Relaxed structures: amorphous Sn39Ga22Zn22Al17 oxide

A learned potential made each cell by melting and quenching, and DFT then relaxed it at 0 K.

A cell of the glass, with its volume free (Al7Ga9O62Sn15Zn8), relaxed in r2SCAN+rVV10:
101
Lattice="10.6958 0 0 0 10.6958 0 0 0 10.6958" pbc="T T T"
O 9.625 10.381 0.233
O 7.013 0.999 0.251
O 6.097 6.597 0.277
O 9.969 7.112 0.324
Ga 5.046 5.039 0.539
Sn 8.062 6.542 0.517
Zn 2.437 1.787 0.638
O 6.329 3.804 0.924
O 3.847 8.608 0.975
O 2.557 3.705 1.14
O 7.937 8.522 1.194
Ga 5.71 8.235 1.329
O 3.962 0.977 1.381
Zn 9.782 1.313 1.44
O 8.728 2.89 1.381
Sn 2.444 7.257 1.542
Sn 10.064 8.878 1.536
O 1.31 8.879 1.612
Ga 5.795 0.995 1.651
O 3.978 5.85 1.788
O 0.935 1.787 1.96
Al 3.727 10.052 2.014
O 8.379 5.525 2.257
O 1.144 5.846 2.276
O 5.508 9.967 2.484
Sn 7.36 3.744 2.732
O 9.959 10.492 2.918
O 6.407 1.968 3.048
Sn 1.921 3.96 3.001
O 5.886 7.51 3.053
Sn 10.086 5.926 3.276
O 9.809 7.852 3.266
O 2.706 10.313 3.396
O 3.155 7.629 3.515
Sn 1.03 0.719 3.624
O 10.678 4.012 3.569
Ga 4.631 6.185 3.664
O 5.894 4.693 3.804
O 3.13 4.975 4.231
Ga 6.02 9.02 4.196
O 2.331 2.319 4.252
Zn 9.236 9.304 4.411
O 8.272 3.233 4.462
Zn 7.52 1.38 4.568
O 7.465 10.174 4.662
O 10.426 1.711 4.902
Sn 2.696 8.946 4.968
O 0.958 10.109 5.224
O 9.76 5.786 5.27
O 4.566 9.677 5.296
Zn 5.47 3.724 5.354
Sn 9.974 3.693 5.533
O 6.846 7.956 5.545
O 4.612 6.384 5.643
Al 2.791 5.797 5.84
O 1.321 4.482 5.996
O 1.926 7.409 6.039
O 6.215 2.063 6.051
Sn 2.246 2.721 6.247
O 9.4 8.612 6.249
Zn 4.834 0.657 6.305
Ga 10.5 0.561 6.376
O 8.643 0.541 6.7
O 3.991 3.587 6.73
Al 6.106 6.786 6.67
Al 9.551 6.897 6.65
O 2.943 0.947 6.854
Sn 7.599 9.309 6.936
O 8.611 3.678 7.115
O 0.4 2.393 7.181
O 7.997 6.357 7.254
Sn 7.571 1.918 7.65
O 6.258 0.065 7.724
O 5.899 5.277 7.681
O 3.002 5.789 7.705
O 3.298 8.91 7.829
O 6.02 8.09 7.9
O 0.363 10.524 7.891
O 0.035 6.76 7.992
Al 4.328 4.68 8.082
Al 7.603 4.851 8.153
Sn 1.952 7.398 8.301
Sn 2.201 10.629 8.603
Sn 5.013 9.476 8.842
O 6.752 3.236 8.91
O 8.349 9.255 8.856
Ga 0.09 2.485 9.041
Zn 10.207 9.333 9.137
O 9.02 2.006 9.3
O 3.928 0.288 9.461
O 1.346 8.898 9.508
O 0.764 4.138 9.613
Zn 10.361 5.737 9.605
O 1.479 1.479 9.725
O 3.988 4.412 9.786
O 8.419 5.171 9.756
O 2.132 6.416 10.303
Al 2.278 4.647 10.369
Ga 7.667 2.776 10.532
O 6.025 9.317 10.504
Ga 7.771 9.991 10.497

A cell of the glass, with its volume free (Al6Ga8O60Sn15Zn9), relaxed in r2SCAN+rVV10:
98
Lattice="10.6365 0 0 0 10.6365 0 0 0 10.6365" pbc="T T T"
O 6.689 8.08 0.026
O 9.488 1.644 0.091
O 0.842 7.366 0.394
Zn 5.209 0.379 0.48
O 3.787 9.37 0.493
O 1.038 10.598 0.535
O 9.464 4.388 0.666
Sn 4.774 7.568 0.73
O 2.089 5.257 0.79
O 5.535 5.574 0.801
O 1.196 2.636 0.978
Ga 2.829 3.472 0.957
O 9.138 9.498 1.036
Ga 8.539 0.657 1.433
O 3.741 1.394 1.351
Sn 7.571 4.834 1.511
O 6.768 10.56 1.479
Sn 7.592 8.533 1.912
Sn 10.086 2.997 1.973
O 8.418 6.665 1.98
Ga 1.676 6.946 1.966
Sn 2.574 10.425 1.962
O 7.971 2.412 2.106
O 3.512 6.994 2.285
O 5.792 7.838 2.498
Zn 4.581 5.262 2.556
O 1.49 8.811 2.638
O 10.043 1.03 2.652
O 3.38 3.774 2.752
O 6.309 4.38 3.077
O 4.22 9.889 3.12
Zn 3.965 1.963 3.324
O 8.848 4.37 3.287
O 0.73 6.23 3.387
O 2.188 1.053 3.517
Zn 1.871 4.557 3.612
O 7.639 9.621 3.649
O 0.464 3.25 3.707
Ga 5.96 10.394 3.661
O 5.792 1.569 3.943
Sn 9.285 6.24 3.944
Ga 4.425 8.147 3.864
Sn 7.5 2.673 4.043
O 9.636 8.168 4.231
Sn 0.371 1.25 4.41
O 4.692 6.109 4.549
Sn 0.919 8.361 4.548
O 7.455 6.753 4.586
Ga 6.362 5.369 4.767
O 2.838 7.832 4.881
O 8.884 1.573 5.128
O 5.508 9.168 5.215
Zn 7.724 8.662 5.449
O 0.83 10.18 5.368
O 2.093 4.991 5.479
Al 3.25 6.274 5.546
O 6.95 3.837 5.577
Zn 0.23 4.036 5.629
O 9.869 5.561 5.818
O 0.6 2.291 6.113
O 0.65 7.906 6.569
O 5.037 1.46 6.784
O 7.433 10.276 6.817
Ga 8.841 0.851 6.966
O 8.188 7.499 7.021
Sn 5.275 10.141 7.047
Zn 6.553 2.731 7.099
O 3.664 6.204 7.194
Ga 1.248 9.613 7.229
O 3.198 9.817 7.332
O 2.584 2.978 7.494
Zn 2.3 4.797 7.512
Sn 10.002 6.653 7.566
O 10.56 0.401 7.737
Al 1.087 1.952 7.767
O 8.218 2.298 7.983
O 5.601 8.434 8.108
O 5.401 3.643 8.266
Al 4.557 7.037 8.353
Sn 4.047 2.185 8.549
O 1.04 5.835 8.53
O 8.774 5.4 8.653
Sn 7.411 7.437 8.846
O 5.921 6.063 8.912
O 0.203 2.878 9.01
O 1.354 8.958 8.984
O 4.885 0.47 9.217
O 2.104 1.198 9.153
O 9.365 7.988 9.22
Sn 8.959 3.518 9.436
Zn 3.044 9.972 9.352
Al 5.559 4.515 9.816
O 3.519 6.985 9.792
Al 1.835 6.301 10.014
O 4.023 3.543 10.218
Al 0.686 1.556 10.306
O 7.113 3.831 10.417
Sn 10.615 9.026 10.406

A cell of the glass, with its volume free (Al7Ga9O62Sn15Zn8), relaxed in r2SCAN+rVV10:
101
Lattice="10.6851 0 0 0 10.6851 0 0 0 10.6851" pbc="T T T"
Al 0.338 4.057 0.044
O 9.606 5.316 0.249
O 8.902 8.384 0.221
Sn 5.739 2.543 0.319
Zn 10.37 7.051 0.265
O 5.971 6.199 0.401
O 4.155 3.81 0.787
O 7.274 3.845 0.798
O 8.48 0.7 0.998
O 2.912 9.396 0.962
O 0.242 10.559 1.02
O 9.903 3.04 1.072
O 3.583 6.696 1.052
Zn 4.128 0.154 1.235
O 1.511 4.84 1.251
O 5.808 1.021 1.582
O 6.498 8.743 1.619
O 0.766 7.76 1.828
Al 8.126 8.16 1.819
Al 1.354 9.422 1.754
Ga 10.05 1.377 1.895
Sn 2.49 3.106 1.854
Sn 8.854 4.543 2.029
Zn 5.364 7.17 2.033
Ga 1.983 6.411 2.108
O 8.24 6.509 2.366
Zn 7.154 10.623 2.439
O 3.305 1.401 2.524
O 0.884 2.12 2.844
O 8.679 9.221 3.057
O 4.895 4.54 3.423
O 10.305 4.813 3.42
O 1.353 9.999 3.463
O 9.412 0.931 3.633
O 7.666 4.423 3.774
O 2.689 6.562 3.79
O 2.381 3.757 3.891
Ga 2.221 0.961 3.985
O 5.824 7.048 3.979
Ga 7.523 6.236 4.088
O 6.811 1.804 4.15
Ga 6.127 3.534 4.225
Sn 10.141 9.727 4.251
Sn 0.456 3.398 4.534
Ga 3.541 5.07 4.497
O 0.104 7.903 4.771
O 6.319 10.026 4.751
Ga 8.473 1.548 5.148
O 3.632 0.611 5.214
Zn 2.04 7.775 5.151
O 1.005 1.54 5.353
O 8.246 7.219 5.419
Sn 5.7 8.315 5.493
O 9.412 3.053 5.623
Sn 5.627 1.004 5.686
O 3.75 8.512 5.821
O 5.258 3.025 5.905
O 9.42 10.585 5.975
Al 9.978 7.028 6.073
O 3.605 5.368 6.342
O 0.918 4.162 6.417
O 1.277 9.685 6.437
O 6.389 5.529 6.553
O 7.393 1.403 6.715
O 9.238 5.662 6.928
O 1.177 6.836 6.911
Sn 3.218 10.197 6.912
Sn 0.361 0.725 7.121
Al 7.649 6.591 7.211
O 6.729 8.236 7.188
Zn 8.212 9.538 7.248
O 5.062 0.048 7.379
Sn 5.069 4.351 7.411
O 9.622 8.156 7.439
Sn 9.845 3.907 7.504
Sn 2.1 5.197 7.776
O 2.204 1.064 7.91
O 9.839 1.932 8.119
Sn 0.797 8.451 8.148
O 3.304 3.592 8.252
Al 7.943 1.758 8.4
O 2.755 8.988 8.453
O 8.167 3.621 8.624
O 0.107 10.204 8.88
O 8.088 10.606 8.857
O 0.549 4.514 8.976
O 7.633 6.504 8.997
O 3.49 6.122 9.189
Zn 5.551 0.016 9.277
Ga 2.758 2.139 9.315
O 6.481 1.736 9.374
O 5.607 4.361 9.37
Ga 7.448 4.901 9.89
O 1.198 7.528 9.866
O 5.102 8.912 9.852
Zn 6.602 7.769 10.033
Sn 3.285 8.039 10.132
O 4.111 1.29 10.216
Sn 9.388 10.258 10.34
Al 4.483 5.357 10.564
O 1.604 2.661 10.667

A cell of the glass, with its volume free (Al6Ga8O60Sn15Zn9), relaxed in r2SCAN+rVV10:
98
Lattice="10.4984 0 0 0 10.4984 0 0 0 10.4984" pbc="T T T"
O 0.073 9.849 0.061
Ga 7.426 1.136 0.286
O 3.342 1.814 0.307
O 7.023 2.983 0.432
O 9.084 4.718 0.41
Zn 0.49 4.048 0.71
O 6.53 5.919 0.792
O 5.893 8.614 0.775
Zn 4.376 9.982 0.815
O 8.663 7.747 0.909
O 0.326 2.117 1.126
Sn 4.968 2.825 1.135
O 2.587 9.386 1.265
O 5.798 0.855 1.537
O 8.427 0.594 1.711
O 3.728 6.237 1.69
Ga 10.093 6.646 1.735
Ga 6.994 7.537 1.766
Zn 9.548 9.372 1.799
Zn 2.184 2.048 1.926
Sn 7.7 4.533 1.881
O 0.553 5.169 2.262
O 6.009 3.868 2.622
O 0.379 8.012 2.639
Ga 9.783 1.675 2.776
O 3.848 2.781 2.815
O 8.487 6.115 2.922
O 0.204 0.106 2.967
O 8.908 3.396 3.101
Sn 7.045 0.172 3.233
O 7.853 8.825 3.19
Sn 1.72 9.348 3.192
Al 4.25 6.701 3.255
O 5.979 7.065 3.3
O 1.229 2.719 3.61
O 3.23 8.042 3.795
O 2.876 0.41 3.896
Ga 0.375 4.387 3.879
Al 4.945 3.619 4.027
O 8.362 1.286 4.217
O 4.29 5.29 4.369
Sn 7.637 7.132 4.521
O 5.637 10.148 4.478
Al 2.403 1.913 4.69
O 1.508 5.613 4.87
Zn 3.772 9.48 4.947
Al 8.322 2.946 5.004
O 6.408 3.08 5.12
O 3.758 2.976 5.377
O 9.906 3.916 5.362
O 9.43 7.693 5.411
O 1.372 9.172 5.388
O 7.531 5.519 5.719
Sn 1.01 7.284 5.816
Sn 3.193 5.065 6.039
O 6.339 7.835 6.02
O 1.399 1.594 6.103
Al 6.048 9.663 6.139
O 7.796 9.854 6.442
O 8.919 2.222 6.637
O 2.892 6.956 6.704
O 4.336 9.361 6.77
Sn 5.391 2.804 6.898
O 5.919 0.83 6.953
Sn 0.322 3.034 7.046
O 4.953 4.815 7.109
Zn 1.208 10.439 7.077
Sn 9.17 8.59 7.216
O 1.921 4.31 7.35
Sn 6.481 6.202 7.27
O 0.182 7.254 7.67
Sn 7.962 0.914 7.752
O 9.873 10.33 7.872
Zn 4.173 0.402 8.141
O 3.88 2.252 8.112
Ga 3.594 8.127 8.083
O 6.903 2.742 8.224
O 10.01 4.237 8.414
O 2.091 9.324 8.425
O 7.778 7.983 8.512
O 5.299 7.112 8.717
O 1.254 1.907 8.78
O 7.568 5.497 8.76
Zn 1.11 5.602 8.878
Sn 8.275 3.748 9.269
Al 2.78 2.888 9.381
O 4.538 9.524 9.356
O 7.107 10.492 9.381
Ga 6.29 8.779 9.469
O 8.922 1.772 9.568
O 2.916 7.069 9.582
Zn 8.791 6.735 9.743
Ga 0.145 1.095 10.008
O 4.534 4.087 10.107
O 1.934 4.274 10.054
Sn 1.538 8.512 10.225
O 0.314 6.866 10.363
Sn 4.566 6.051 10.472

A cell of the glass, with its volume free (Al7Ga9O62Sn15Zn8), relaxed in r2SCAN+rVV10:
101
Lattice="10.6988 0 0 0 10.6988 0 0 0 10.6988" pbc="T T T"
Ga 7.667 9.049 0.109
O 4.864 0.436 0.316
Zn 1.505 1.66 0.266
O 6.121 8.032 0.278
Zn 8.251 4.2 0.618
O 8.099 6.172 0.647
Al 2.966 4.732 0.674
O 10.239 1.113 0.82
O 1.158 3.96 0.777
O 2.481 6.528 0.771
Al 9.644 6.887 0.916
Al 5.06 9.452 0.942
O 3.781 3.149 0.957
O 6.373 4.179 0.95
Sn 5.734 2.196 1.05
O 7.754 1.951 1.151
O 9.157 8.582 1.217
Sn 6.211 6.2 1.304
Ga 10.39 9.996 1.309
O 6.686 9.976 1.674
O 2.399 1.243 1.989
Ga 3.126 7.63 2.076
O 9.308 3.989 2.209
O 10.681 6.341 2.231
O 3.774 9.388 2.233
O 1.015 9.292 2.353
O 4.868 7.086 2.487
Sn 9.186 1.964 2.589
Sn 0.497 4.433 2.638
Al 3.329 2.612 2.708
O 2.652 4.468 2.814
O 5.116 2.229 2.99
Ga 2.395 10.401 2.978
O 9.297 10.693 3.07
O 6.852 5.794 3.246
Ga 7.57 9.964 3.242
O 0.332 2.435 3.283
Zn 0.348 7.767 3.5
O 2.291 7.197 3.666
O 7.847 2.707 3.943
O 7.312 8.357 4.093
Ga 5.768 7.243 4.181
O 2.774 2.343 4.414
O 6.8 0.377 4.506
Al 6.167 2.109 4.481
Sn 7.842 4.685 4.586
Sn 2.737 5.434 4.714
O 9.373 6.114 4.666
O 0.868 4.353 4.79
O 1.996 10.137 4.776
Zn 10.666 10.392 4.848
Al 1.04 2.425 4.939
O 10.069 8.642 4.876
O 4.562 6.093 4.993
O 4.721 8.701 5.189
Zn 2.733 8.389 5.327
O 6.176 3.751 5.376
O 10.381 1.407 5.621
O 4.944 1.376 5.664
Sn 8.463 7.795 5.687
O 6.963 6.391 5.86
O 1.705 6.621 6.015
Sn 5.714 10.199 6.007
Al 3.528 2.324 6.109
O 3.508 4.184 6.183
Sn 10.618 5.59 6.213
O 8.983 4.204 6.324
O 1.758 2.172 6.646
Sn 5.391 5.202 6.626
O 7.58 9.424 6.649
O 9.765 7.138 7.21
Sn 0.112 1.41 7.629
O 0.617 4.532 7.707
O 10.278 10.135 7.842
O 3.983 2.51 7.89
Ga 8.247 3.564 7.899
Zn 2.512 3.812 7.941
O 4.471 6.361 7.938
O 5.188 10.282 7.911
O 6.639 4.454 8.048
O 8.807 1.747 8.088
Ga 8.36 10.037 8.213
O 1.919 8.05 8.598
Sn 10.559 8.12 8.833
Sn 4.56 1.036 9.076
O 8.617 8.409 9.205
O 0.715 2.433 9.287
O 2.578 0.576 9.443
O 2.441 4.917 9.548
Sn 3.405 6.837 9.51
O 9.07 3.909 9.599
Zn 5.629 4.293 9.648
O 5.941 2.377 9.73
Sn 0.328 4.482 9.673
Ga 2.265 9.538 9.794
O 7.638 10.65 9.785
O 10.538 6.454 10.1
Zn 8.716 1.527 10.166
O 3.771 8.678 10.405
O 0.515 9.388 10.359
O 4.632 5.609 10.664

A cell of the glass, with its volume free (Al6Ga8O60Sn15Zn9), relaxed in r2SCAN+rVV10:
98
Lattice="10.5569 0 0 0 10.5569 0 0 0 10.5569" pbc="T T T"
Al 6.088 4.847 0.049
O 9.252 0.202 0.129
O 6.561 6.793 0.15
O 1.805 6.109 0.386
O 4.474 5.558 0.492
O 3.92 0.779 0.593
O 3.11 3.136 0.821
Zn 9.065 3.88 0.959
Ga 4.861 7.398 1.038
O 5.385 9.172 0.989
Sn 1.734 8.053 1.131
O 6.974 1.027 1.27
Sn 0.005 0.907 1.439
Zn 5.305 2.196 1.385
O 7.315 4.703 1.383
O 8.207 8.567 1.366
O 9.697 5.923 1.544
Sn 2.914 4.888 1.65
O 1.523 9.997 1.654
Ga 6.851 9.821 1.812
Sn 7.79 6.625 1.86
O 9.673 2.551 2.25
Sn 3.081 0.634 2.392
O 3.334 7.08 2.414
O 5.98 7.042 2.698
O 1.301 4.713 2.895
O 0.869 7.667 2.936
O 1.451 1.614 2.967
O 4.546 1.819 3.128
O 4.3 4.582 3.145
O 9.561 10.492 3.062
Ga 10.51 6.054 3.401
O 3.733 9.717 3.504
O 6.806 10.095 3.654
Sn 0.374 3.103 3.803
Al 4.928 6.117 3.761
O 8.696 7.007 3.764
O 7.19 2.694 3.933
Zn 0.036 9.186 3.897
Ga 2.828 8.154 3.982
Sn 8.141 0.98 4.098
Sn 5.34 3.206 4.43
O 9.666 4.583 4.449
O 6.176 5.198 4.714
Zn 5.197 10.461 4.666
O 4.076 7.135 4.952
O 9.861 1.794 5.073
O 1.55 8.942 5.082
Sn 7.752 6.186 5.296
O 0.599 6.339 5.455
O 1.246 3.626 5.613
O 5.107 1.59 5.742
O 4.109 4.026 5.837
O 7.79 0.661 6.115
O 2.236 0.875 6.245
Al 10.439 4.829 6.16
O 4.594 9.61 6.294
Zn 0.357 0.423 6.369
Sn 2.771 2.786 6.643
O 6.671 7.265 6.645
O 9.994 9.251 6.591
Ga 8.853 2.196 6.698
Sn 0.826 7.83 6.733
O 8.866 5.671 6.763
Sn 4.623 7.694 6.852
O 7.263 3.152 7.112
Al 3.145 10.178 7.112
Ga 5.956 1.74 7.387
O 9.906 3.678 7.508
O 2.573 8.517 7.489
Zn 4.924 4.521 7.672
O 3.839 6.078 7.714
Zn 8.432 10.184 7.713
O 9.897 1.185 7.918
O 4.346 2.678 8.145
Ga 8.207 4.368 8.315
O 0.901 6.483 8.273
O 1.753 2.888 8.364
O 3.415 0.279 8.694
O 6.727 0.679 8.679
O 6.421 5.144 8.75
O 5.366 8.275 8.663
Sn 7.066 7.201 8.779
O 8.327 8.731 8.982
Al 10.544 2.639 9.051
Zn 2.791 6.817 9.104
O 8.674 5.951 9.327
O 8.624 2.902 9.642
Sn 2.915 1.955 9.77
Zn 4.548 9.728 9.858
Sn 10.527 6.015 10.043
Ga 7.311 1.691 10.13
O 0.117 4.073 10.219
O 0.939 1.566 10.319
O 5.942 3.069 10.389
O 3.291 8.175 10.444
O 0.071 8.087 10.503
Al 9.147 9.055 10.5
